Relaxed structures from a DFT study of Ti on Zr's site in HfZrO4 (P21)

They can include metastable forms and reference structures, such as a clean host or a free molecule. Learned potentials proposed many of the starting structures, and made any amorphous part.

A periodic cell (Hf16O64TiZr15, charge +1, net moment 1 μB), relaxed in HSE06:
96
Lattice="-0.0046 0 10.5321 10.0993 0 5.2652 -0.0023 10.1551 5.266" pbc="T T T"
O 2.133 0.802 1.956
Ti 1.099 2.467 2.505
Zr 3.84 0.002 2.778
O 2.665 3.228 3.169
O 0.216 1.338 3.789
O 5.213 1.267 3.822
O 0.175 6.352 3.849
O 0.152 3.815 4.099
O 2.843 5.806 4.534
O 2.867 0.722 4.562
O 7.909 0.75 4.556
Hf 3.863 2.497 5.101
Hf 1.163 5.074 5.43
O 2.204 3.277 5.96
O 7.258 3.302 5.971
O 2.213 8.398 5.998
O 4.865 1.277 6.449
O 9.929 1.295 6.481
O 4.856 6.345 6.471
O 4.862 3.803 6.681
O 2.188 0.735 7.191
O 7.227 0.73 7.172
O 2.175 5.813 7.181
O 7.214 5.786 7.187
Zr 1.183 2.537 7.736
Zr 6.248 2.553 7.708
Zr 1.176 7.627 7.729
Zr 6.233 7.608 7.744
Zr 8.92 0.021 8.048
Zr 3.855 5.086 8.064
Zr 8.926 5.056 8.073
O 7.924 3.25 8.608
O 2.858 8.349 8.617
O 7.918 8.355 8.615
O 2.851 3.27 8.677
O 0.175 1.281 9.11
O 5.246 1.267 9.1
O 5.209 6.347 9.121
O 0.172 6.364 9.13
O 5.266 3.811 9.3
O 0.177 8.92 9.324
O 5.222 8.886 9.327
O 0.193 3.811 9.39
O 7.94 0.73 9.82
O 2.863 0.757 9.832
O 2.837 5.821 9.823
O 7.899 5.822 9.816
Hf 3.989 2.501 10.318
Hf 8.918 2.546 10.37
Hf 3.863 7.619 10.364
Hf 8.922 7.62 10.36
Hf 1.182 0.018 10.715
Hf 1.136 5.145 10.708
Hf 6.228 5.09 10.697
Hf 1.187 10.148 10.703
Hf 6.226 10.141 10.686
O 7.229 3.286 11.241
O 7.237 8.35 11.242
O 2.227 3.249 11.293
O 2.185 8.362 11.252
O 4.885 1.251 11.723
O 9.934 1.274 11.717
O 4.852 6.347 11.746
O 9.906 6.354 11.741
O 4.829 3.796 11.923
O 9.921 8.899 11.944
O 9.928 3.81 11.988
O 4.87 8.89 11.954
O 7.242 0.743 12.447
O 2.171 5.822 12.425
O 7.217 5.798 12.453
Zr 6.228 2.538 12.996
Zr 1.169 7.631 13.016
Zr 6.231 7.623 13.005
Zr 8.918 0.003 13.33
Zr 3.847 5.106 13.307
Zr 8.898 5.088 13.341
Zr 3.861 10.142 13.33
O 7.903 3.279 13.889
O 2.865 8.343 13.885
O 7.918 8.353 13.875
O 5.215 6.345 14.377
O 5.131 3.801 14.574
O 0.187 8.898 14.6
O 5.229 8.885 14.601
O 7.888 5.834 15.086
Hf 8.922 2.53 15.64
Hf 3.869 7.613 15.636
Hf 8.91 7.635 15.622
Hf 6.206 5.078 15.966
Hf 6.254 10.13 15.972
O 7.244 8.356 16.519
O 9.88 6.346 17.008
O 4.875 8.881 17.222
O 9.918 8.888 17.218
O 10.024 3.765 17.299

A periodic cell (Hf16O64TiZr15, charge +2), relaxed in DD-RSH-CAM:
96
Lattice="-0.0046 0 10.5321 10.0993 0 5.2652 -0.0023 10.1551 5.266" pbc="T T T"
O 2.095 0.817 1.936
Ti 0.874 2.32 2.42
Zr 3.83 0.011 2.803
O 0.123 1.284 3.749
O 0.171 6.333 3.83
O 5.213 1.262 3.863
O 0.216 3.757 4.06
O 7.908 0.756 4.547
O 2.805 0.871 4.501
Hf 3.944 2.437 5.271
Hf 1.181 5.063 5.418
O 2.26 3.323 5.945
O 7.228 3.272 5.98
O 2.235 8.406 6.019
O 4.88 6.315 6.45
O 4.927 1.22 6.508
O 9.914 1.285 6.454
O 4.895 3.767 6.754
O 2.221 5.851 7.145
O 7.254 0.728 7.184
O 2.263 0.811 7.16
O 7.24 5.791 7.164
Zr 1.194 2.529 7.739
Zr 1.188 7.613 7.741
Zr 6.285 2.524 7.765
Zr 6.237 7.589 7.756
Zr 8.933 5.05 8.066
Zr 3.854 5.074 8.077
O 7.939 3.272 8.624
O 7.889 8.371 8.648
O 2.81 3.317 8.749
O 2.815 8.425 8.663
O 0.162 1.278 9.079
O 5.229 1.257 9.129
O 5.197 6.335 9.106
O 0.165 6.352 9.122
O 5.262 3.792 9.334
O 0.167 3.814 9.373
O 0.156 8.897 9.373
O 5.192 8.883 9.363
O 7.899 0.741 9.827
O 2.846 0.777 9.828
O 7.908 5.821 9.794
O 2.806 5.868 9.786
Hf 3.986 2.488 10.331
Hf 8.923 2.526 10.378
Hf 3.853 7.614 10.374
Hf 8.93 7.593 10.367
Hf 1.134 5.14 10.689
Hf 6.263 5.06 10.698
Hf 1.209 10.134 10.704
Hf 6.264 10.103 10.696
O 7.27 3.291 11.262
O 7.283 8.368 11.281
O 2.242 8.45 11.293
O 2.327 3.341 11.479
O 9.973 1.26 11.69
O 4.886 6.344 11.729
O 9.934 6.344 11.732
O 4.867 1.251 11.758
O 4.909 3.81 11.954
O 9.953 3.799 11.981
O 4.902 8.864 11.995
O 9.948 8.886 11.978
O 7.251 5.827 12.434
O 2.228 5.944 12.35
O 7.251 0.766 12.455
O 2.489 3.392 12.903
Zr 6.22 2.519 13.012
Zr 1.189 7.623 13.024
Zr 6.246 7.607 13.016
Zr 3.892 5.185 13.237
Zr 8.908 5.084 13.329
Zr 8.865 10.087 13.338
Zr 3.868 10.112 13.356
O 7.843 3.327 13.917
O 7.898 8.343 13.922
O 2.847 8.373 13.925
O 5.229 6.34 14.36
O 4.957 3.79 14.602
O 0.167 8.883 14.624
O 5.214 8.873 14.645
O 2.82 5.805 14.993
O 7.879 5.83 15.08
Hf 8.889 2.541 15.603
Hf 3.866 7.587 15.653
Hf 8.904 7.607 15.656
Hf 6.213 5.046 15.965
Hf 1.195 10.136 15.969
Hf 6.246 10.115 16.005
O 7.262 8.373 16.558
O 9.91 6.325 17
O 9.967 3.732 17.245
O 4.882 8.867 17.269
O 9.944 8.872 17.253
Zr 8.909 10.133 18.597

A periodic cell (Hf16O64TiZr15), relaxed in DD-RSH-CAM:
96
Lattice="-0.0046 0 10.5321 10.0993 0 5.2652 -0.0023 10.1551 5.266" pbc="T T T"
O 2.194 0.812 1.907
Ti 1.295 2.447 2.366
O 2.671 3.209 3.308
O 0.227 1.392 3.726
O 5.207 1.259 3.803
O 0.155 6.381 3.82
O 0.032 3.922 4.219
O 2.873 0.707 4.547
O 7.882 0.761 4.519
O 2.829 5.82 4.536
Hf 3.829 2.492 5.102
Hf 1.165 5.073 5.449
O 2.211 3.3 5.995
O 7.279 3.317 5.999
O 2.227 8.402 5.999
O 9.949 1.25 6.415
O 4.877 1.268 6.433
O 4.876 6.339 6.443
O 4.89 3.801 6.723
O 7.265 0.766 7.149
O 2.208 0.755 7.166
O 2.196 5.845 7.19
O 7.235 5.812 7.173
Zr 1.189 2.528 7.748
Zr 6.235 2.535 7.737
Zr 1.177 7.613 7.738
Zr 6.249 7.587 7.736
Zr 8.955 0.052 8.039
Zr 8.935 5.042 8.081
Zr 3.85 5.068 8.068
Zr 3.874 10.13 8.05
O 2.835 3.291 8.643
O 7.869 3.289 8.633
O 2.847 8.358 8.62
O 7.899 8.381 8.617
O 0.149 1.271 9.068
O 5.22 1.253 9.081
O 5.191 6.341 9.089
O 0.147 6.365 9.093
O 0.168 8.935 9.332
O 5.211 8.879 9.347
O 0.126 3.811 9.413
O 5.207 3.8 9.36
O 2.839 0.752 9.797
O 7.927 0.756 9.784
O 2.826 5.815 9.83
O 7.86 5.868 9.796
Hf 3.871 2.51 10.366
Hf 8.919 2.549 10.365
Hf 3.857 7.597 10.365
Hf 8.911 7.609 10.357
Hf 1.183 5.028 10.745
Hf 6.229 5.069 10.697
Hf 1.196 10.149 10.685
Hf 6.232 10.136 10.693
O 2.197 3.231 11.269
O 7.257 3.313 11.266
O 2.206 8.378 11.254
O 7.252 8.375 11.251
O 4.886 1.247 11.7
O 9.947 1.265 11.682
O 4.866 6.332 11.722
O 9.918 6.351 11.718
O 4.861 3.788 11.986
O 4.892 8.878 11.976
O 9.944 8.89 11.962
O 9.95 3.803 12.052
O 7.254 0.763 12.416
O 2.196 5.831 12.446
O 7.239 5.827 12.44
Zr 6.231 2.526 12.999
Zr 1.177 7.612 13
Zr 6.253 7.609 13.013
Zr 3.844 5.071 13.323
Zr 8.896 5.076 13.348
Zr 3.862 10.137 13.32
O 7.859 3.303 13.912
O 2.842 8.361 13.89
O 7.908 8.382 13.883
O 5.195 6.333 14.348
O 5.116 3.795 14.625
O 0.161 8.9 14.599
O 5.213 8.872 14.616
O 7.858 5.862 15.068
Hf 8.904 2.504 15.648
Hf 3.861 7.596 15.63
Hf 8.919 7.613 15.615
Hf 1.173 10.139 15.942
Hf 6.252 10.133 15.948
Hf 6.216 5.059 15.97
O 7.269 8.379 16.522
O 9.911 6.307 16.981
O 4.902 8.873 17.238
O 9.935 8.873 17.224
O 10.048 3.733 17.369
Zr 8.905 10.147 18.571

A periodic cell (Hf16O64TiZr15, charge -1, net moment 1 μB), relaxed in DD-RSH-CAM:
96
Lattice="-0.0046 0 10.5321 10.0993 0 5.2652 -0.0023 10.1551 5.266" pbc="T T T"
O 2.19 0.76 1.907
Ti 1.22 2.463 2.401
O 2.83 3.3 3.381
O 0.186 1.273 3.844
O 5.21 1.26 3.813
O 0.161 6.36 3.811
O 0.108 3.852 4.122
O 7.885 0.762 4.54
O 2.827 5.844 4.545
O 2.862 0.728 4.55
Hf 3.839 2.524 5.07
Hf 1.169 0.009 5.42
Hf 1.172 5.054 5.422
O 2.206 3.293 6.006
O 7.269 3.301 5.997
O 2.22 8.384 5.995
O 4.878 1.268 6.446
O 4.881 6.346 6.444
O 9.908 1.237 6.463
O 4.89 3.809 6.711
O 7.243 0.745 7.174
O 2.19 0.751 7.174
O 2.197 5.824 7.175
O 7.248 5.82 7.171
Zr 1.187 2.535 7.748
Zr 6.229 2.526 7.734
Zr 1.185 7.597 7.734
Zr 6.242 7.601 7.736
Zr 8.941 0.021 8.064
Zr 8.937 5.042 8.054
Zr 3.857 5.069 8.063
Zr 3.854 10.146 8.055
O 2.852 3.285 8.63
O 7.883 3.281 8.624
O 2.85 8.358 8.616
O 7.901 8.373 8.62
O 0.163 1.273 9.112
O 5.212 1.257 9.089
O 0.147 6.346 9.082
O 5.205 6.341 9.079
O 0.167 8.885 9.343
O 0.171 3.807 9.36
O 5.211 3.805 9.357
O 5.214 8.878 9.352
O 2.833 0.766 9.81
O 7.895 0.752 9.802
O 2.832 5.838 9.804
O 7.88 5.848 9.8
Hf 8.936 2.53 10.348
Hf 3.861 2.53 10.38
Hf 3.862 7.6 10.367
Hf 8.914 7.6 10.357
Hf 1.191 5.043 10.73
Hf 6.24 5.06 10.698
Hf 6.228 10.141 10.702
O 2.207 8.385 11.249
O 2.259 3.341 11.279
O 7.275 3.298 11.265
O 7.257 8.37 11.251
O 4.883 1.262 11.713
O 9.924 1.274 11.733
O 4.893 6.343 11.696
O 9.932 6.34 11.703
O 4.911 3.8 11.984
O 9.947 3.804 11.994
O 4.886 8.881 11.98
O 9.942 8.872 11.975
O 7.245 0.74 12.437
O 7.253 5.824 12.439
O 2.205 5.863 12.438
Zr 6.251 2.528 13.008
Zr 1.181 7.626 12.992
Zr 6.234 7.598 13.004
Zr 8.913 0.002 13.336
Zr 3.822 5.02 13.333
Zr 8.912 5.064 13.33
Zr 3.856 10.152 13.324
O 7.907 3.285 13.904
O 2.843 8.377 13.892
O 7.898 8.362 13.886
O 5.196 6.33 14.349
O 5.217 3.793 14.62
O 0.158 8.893 14.614
O 5.212 8.878 14.615
O 7.878 5.836 15.071
Hf 3.86 7.598 15.621
Hf 8.914 7.602 15.619
Hf 8.935 2.529 15.664
Hf 6.224 5.06 15.969
Hf 1.173 10.149 15.981
Hf 6.233 10.139 15.961
O 7.256 8.368 16.517
O 9.928 6.342 16.979
O 9.961 3.789 17.245
O 4.891 8.88 17.239
O 9.928 8.891 17.23

A periodic cell (Hf16O64TiZr15, charge -2, net moment 2 μB), relaxed in DD-RSH-CAM:
96
Lattice="-0.0046 0 10.5321 10.0993 0 5.2652 -0.0023 10.1551 5.266" pbc="T T T"
O 2.23 0.661 1.863
Ti 1.18 2.484 2.436
O 2.912 3.323 3.412
O 5.214 1.262 3.823
O 0.166 6.365 3.808
O 0.142 1.234 3.921
O 0.08 3.869 4.131
O 7.875 0.755 4.536
O 2.828 5.845 4.545
O 2.854 0.731 4.55
Hf 3.848 2.533 5.062
Hf 1.154 0.02 5.424
Hf 1.169 5.053 5.416
O 2.195 3.285 5.995
O 7.236 3.271 5.985
O 2.202 8.339 5.971
O 4.882 6.345 6.442
O 9.856 1.201 6.462
O 4.872 1.262 6.454
O 4.884 3.811 6.707
O 7.229 0.733 7.184
O 2.18 0.751 7.173
O 2.19 5.812 7.175
O 7.249 5.816 7.174
Zr 6.227 2.517 7.73
Zr 1.187 7.595 7.732
Zr 6.239 7.603 7.739
Zr 1.187 2.543 7.75
Zr 8.945 5.037 8.046
Zr 3.854 0.006 8.055
Zr 8.945 0.023 8.068
Zr 3.853 5.066 8.061
Zr 3.842 10.148 8.056
O 2.87 3.277 8.607
O 7.878 3.277 8.62
O 2.859 8.344 8.607
O 7.904 8.369 8.614
O 0.166 1.281 9.128
O 5.208 1.256 9.089
O 0.141 6.344 9.08
O 5.205 6.335 9.07
O 0.196 3.808 9.329
O 0.173 8.872 9.342
O 5.211 3.807 9.358
O 5.225 8.867 9.357
O 2.827 0.773 9.796
O 7.865 0.756 9.803
O 2.827 5.854 9.787
O 7.877 5.856 9.798
Hf 3.856 2.536 10.383
Hf 8.931 2.525 10.351
Hf 3.859 7.602 10.363
Hf 8.917 7.602 10.357
Hf 1.189 5.043 10.734
Hf 6.245 5.06 10.697
Hf 6.225 10.143 10.705
O 2.291 3.401 11.24
O 2.206 8.392 11.245
O 7.258 8.369 11.249
O 7.276 3.298 11.269
O 4.888 1.271 11.713
O 9.931 6.333 11.699
O 4.908 6.352 11.678
O 9.909 1.285 11.766
O 4.927 3.806 11.986
O 9.946 3.806 11.989
O 4.883 8.88 11.982
O 9.939 8.856 11.98
O 7.239 0.734 12.441
O 7.255 5.823 12.443
O 2.212 5.889 12.431
Zr 6.251 2.531 13.016
Zr 1.179 7.641 12.989
Zr 6.234 7.6 13
Zr 8.913 0.013 13.349
Zr 3.815 5.006 13.335
Zr 8.917 5.063 13.324
O 7.924 3.28 13.898
O 2.847 8.382 13.887
O 7.895 8.357 13.887
O 5.198 6.332 14.347
O 5.262 3.796 14.619
O 0.153 8.898 14.61
O 5.21 8.879 14.613
O 7.886 5.829 15.077
Hf 3.859 7.594 15.615
Hf 8.914 7.605 15.614
Hf 8.943 2.539 15.669
Hf 6.229 5.055 15.969
Hf 1.174 10.149 16.003
Hf 6.223 10.142 15.963
O 7.251 8.362 16.514
O 9.938 6.375 16.988
O 9.85 3.843 17.138
O 4.885 8.877 17.236
O 9.922 8.907 17.226

A periodic cell (Hf16O64TiZr15, charge +1, net moment 1 μB), relaxed in DD-RSH-CAM:
96
Lattice="-0.0046 0 10.5321 10.0993 0 5.2652 -0.0023 10.1551 5.266" pbc="T T T"
O 2.154 0.831 1.943
Ti 1.117 2.453 2.511
O 2.647 3.244 3.185
O 0.203 1.34 3.765
O 5.196 1.26 3.797
O 0.157 6.346 3.828
O 0.124 3.817 4.132
O 2.851 0.734 4.549
O 7.89 0.768 4.538
O 2.824 5.826 4.519
Hf 3.852 2.484 5.1
Hf 1.167 5.06 5.431
O 2.222 3.299 5.981
O 7.282 3.323 5.989
O 2.234 8.42 6.017
O 4.885 1.27 6.426
O 9.952 1.292 6.464
O 4.874 6.337 6.452
O 4.884 3.799 6.7
O 2.212 0.755 7.176
O 7.253 0.754 7.154
O 2.198 5.838 7.167
O 7.236 5.809 7.173
Zr 1.194 2.524 7.741
Zr 6.257 2.542 7.704
Zr 1.183 7.615 7.731
Zr 6.238 7.593 7.75
Zr 8.919 0.013 8.046
Zr 3.832 10.144 8.043
Zr 8.923 5.041 8.074
Zr 3.85 5.069 8.06
O 7.902 3.272 8.624
O 2.835 8.372 8.636
O 7.895 8.378 8.633
O 2.837 3.289 8.688
O 0.158 1.275 9.088
O 5.232 1.258 9.072
O 5.189 6.337 9.099
O 0.152 6.359 9.109
O 5.256 3.801 9.313
O 0.158 8.916 9.345
O 5.203 8.877 9.349
O 0.172 3.808 9.413
O 7.923 0.749 9.803
O 2.848 0.774 9.815
O 2.813 5.84 9.805
O 7.877 5.843 9.8
Hf 3.999 2.479 10.305
Hf 8.911 2.534 10.376
Hf 3.857 7.602 10.367
Hf 8.916 7.607 10.362
Hf 1.189 0.007 10.714
Hf 1.128 5.149 10.697
Hf 6.23 5.077 10.695
Hf 1.194 10.132 10.705
Hf 6.232 10.127 10.684
O 2.235 3.26 11.279
O 7.244 3.306 11.259
O 2.204 8.376 11.272
O 7.256 8.369 11.261
O 4.906 1.24 11.697
O 9.954 1.268 11.698
O 4.865 6.335 11.729
O 9.923 6.349 11.724
O 4.832 3.78 11.936
O 9.945 3.803 12.017
O 4.888 8.88 11.976
O 9.94 8.894 11.968
O 7.264 0.766 12.43
O 2.186 5.831 12.406
O 7.236 5.82 12.437
Zr 6.228 2.523 12.996
Zr 1.174 7.615 13.022
Zr 6.234 7.608 13.008
Zr 3.837 5.083 13.31
Zr 8.89 5.074 13.337
Zr 3.857 10.124 13.324
O 7.876 3.301 13.905
O 2.843 8.364 13.902
O 7.894 8.38 13.89
O 5.195 6.336 14.355
O 5.115 3.797 14.593
O 0.171 8.892 14.621
O 5.211 8.877 14.621
O 7.869 5.857 15.067
Hf 8.917 2.515 15.642
Hf 3.863 7.6 15.64
Hf 8.9 7.627 15.623
Hf 6.213 5.067 15.964
Hf 6.263 10.111 15.97
O 7.263 8.374 16.54
O 9.892 6.343 16.988
O 4.893 8.872 17.247
O 9.937 8.879 17.243
O 10.053 3.76 17.329
Zr 8.912 10.145 18.594

A periodic cell (Hf16O64TiZr15), relaxed in HSE06:
96
Lattice="-0.0046 0 10.5321 10.0993 0 5.2652 -0.0023 10.1551 5.266" pbc="T T T"
O 2.175 0.798 1.919
Ti 1.285 2.463 2.377
O 2.695 3.203 3.308
O 5.225 1.266 3.828
O 0.235 1.373 3.764
O 0.176 6.379 3.843
O 0.065 3.9 4.182
O 7.903 0.746 4.54
O 2.88 0.705 4.555
O 2.848 5.807 4.55
Hf 3.839 2.509 5.099
Hf 1.187 0.011 5.418
Hf 1.161 5.079 5.445
O 2.19 3.281 5.976
O 7.26 3.303 5.983
O 2.205 8.383 5.985
O 9.936 1.26 6.44
O 4.861 1.273 6.454
O 4.86 6.345 6.463
O 4.865 3.804 6.695
O 2.184 0.733 7.177
O 7.24 0.742 7.166
O 2.174 5.819 7.2
O 7.216 5.791 7.187
Zr 1.181 2.54 7.745
Zr 6.227 2.546 7.733
Zr 1.172 7.622 7.735
Zr 6.244 7.599 7.733
Zr 8.954 0.054 8.045
Zr 8.941 5.049 8.082
Zr 3.854 5.081 8.07
Zr 3.879 10.146 8.054
O 2.856 3.272 8.628
O 7.891 3.263 8.617
O 2.867 8.343 8.606
O 7.918 8.363 8.605
O 0.167 1.277 9.092
O 5.231 1.265 9.105
O 5.207 6.349 9.113
O 0.172 6.361 9.12
O 5.222 3.81 9.34
O 0.185 8.93 9.312
O 5.227 8.887 9.325
O 0.147 3.815 9.389
O 2.855 0.736 9.813
O 7.938 0.734 9.803
O 2.845 5.801 9.843
O 7.878 5.854 9.809
Hf 3.877 2.524 10.363
Hf 8.927 2.551 10.361
Hf 3.862 7.612 10.362
Hf 8.918 7.622 10.354
Hf 1.169 0 10.684
Hf 1.176 5.044 10.742
Hf 6.225 5.082 10.699
Hf 6.227 10.149 10.696
O 7.241 3.296 11.248
O 2.187 8.367 11.235
O 7.237 8.359 11.237
O 2.178 3.219 11.263
O 4.871 1.259 11.722
O 9.928 1.271 11.706
O 4.854 6.345 11.741
O 9.902 6.353 11.735
O 9.925 8.892 11.941
O 4.844 3.798 11.964
O 9.932 3.807 12.026
O 4.874 8.885 11.952
O 7.237 0.747 12.43
O 2.179 5.822 12.455
O 7.219 5.804 12.453
Zr 6.227 2.544 12.997
Zr 1.171 7.625 12.993
Zr 6.248 7.622 13.006
Zr 8.914 0.007 13.312
Zr 3.852 5.092 13.322
Zr 3.864 10.15 13.324
Zr 8.904 5.085 13.351
O 7.883 3.282 13.902
O 2.862 8.34 13.877
O 7.928 8.357 13.871
O 5.213 6.343 14.371
O 5.138 3.799 14.599
O 0.179 8.905 14.582
O 5.228 8.883 14.596
O 7.881 5.84 15.087
Hf 8.916 2.52 15.649
Hf 3.867 7.61 15.629
Hf 8.925 7.622 15.615
Hf 6.211 5.069 15.971
Hf 6.244 10.146 15.955
O 7.248 8.36 16.508
O 9.897 6.319 16.998
O 4.882 8.88 17.216
O 9.916 8.883 17.201
O 10.024 3.741 17.334

A periodic cell (Hf16O64TiZr15), relaxed in DD-RSH-CAM:
96
Lattice="-0.0046 0 10.5321 10.0993 0 5.2652 -0.0023 10.1551 5.266" pbc="T T T"
O 2.187 0.823 1.915
Ti 1.28 2.465 2.383
O 2.683 3.212 3.308
O 0.227 1.377 3.735
O 5.204 1.259 3.804
O 0.154 6.377 3.821
O 0.069 3.896 4.184
O 7.883 0.762 4.523
O 2.828 5.821 4.535
O 2.873 0.708 4.551
Hf 3.83 2.492 5.102
Hf 1.164 5.071 5.44
O 2.212 3.301 5.996
O 7.28 3.316 5.999
O 2.229 8.409 6.005
O 4.877 1.267 6.436
O 9.945 1.255 6.426
O 4.876 6.339 6.443
O 4.89 3.8 6.722
O 2.205 0.755 7.168
O 7.26 0.763 7.153
O 2.196 5.842 7.183
O 7.237 5.813 7.173
Zr 1.187 2.528 7.746
Zr 6.236 2.533 7.738
Zr 1.179 7.61 7.738
Zr 6.247 7.591 7.736
Zr 8.951 0.047 8.041
Zr 3.864 10.136 8.048
Zr 8.934 5.045 8.075
Zr 3.849 5.066 8.066
O 2.833 3.291 8.645
O 7.875 3.291 8.632
O 2.846 8.361 8.622
O 7.9 8.377 8.618
O 0.148 1.271 9.073
O 5.215 1.255 9.081
O 5.192 6.341 9.088
O 0.147 6.361 9.093
O 0.168 8.927 9.335
O 5.211 8.879 9.346
O 0.132 3.811 9.401
O 5.205 3.799 9.359
O 2.837 0.753 9.801
O 7.925 0.76 9.787
O 2.826 5.819 9.825
O 7.866 5.86 9.799
Hf 3.866 2.512 10.371
Hf 8.926 2.549 10.359
Hf 3.858 7.598 10.366
Hf 8.91 7.61 10.358
Hf 1.183 5.031 10.737
Hf 6.231 5.066 10.695
Hf 1.193 10.15 10.684
Hf 6.232 10.136 10.692
O 2.192 3.238 11.28
O 7.259 3.308 11.264
O 2.208 8.38 11.257
O 7.253 8.374 11.252
O 4.885 1.249 11.701
O 9.945 1.266 11.687
O 4.867 6.332 11.72
O 9.919 6.352 11.717
O 4.864 3.788 11.985
O 9.946 3.805 12.033
O 4.892 8.878 11.978
O 9.946 8.891 11.965
O 7.252 0.758 12.42
O 2.194 5.831 12.443
O 7.24 5.825 12.439
Zr 6.234 2.524 12.997
Zr 1.178 7.611 13
Zr 6.252 7.608 13.012
Zr 3.842 5.07 13.32
Zr 8.896 5.074 13.345
Zr 3.859 10.137 13.322
O 7.862 3.302 13.91
O 2.843 8.36 13.892
O 7.908 8.382 13.883
O 5.193 6.334 14.348
O 5.122 3.794 14.622
O 0.162 8.899 14.604
O 5.214 8.873 14.617
O 7.859 5.859 15.067
Hf 8.908 2.508 15.649
Hf 3.859 7.598 15.632
Hf 8.916 7.613 15.618
Hf 1.172 10.147 15.949
Hf 6.252 10.136 15.95
Hf 6.217 5.058 15.969
O 7.268 8.379 16.522
O 9.912 6.309 16.98
O 4.901 8.875 17.239
O 9.936 8.875 17.227
O 10.04 3.734 17.354
Zr 8.905 10.145 18.574
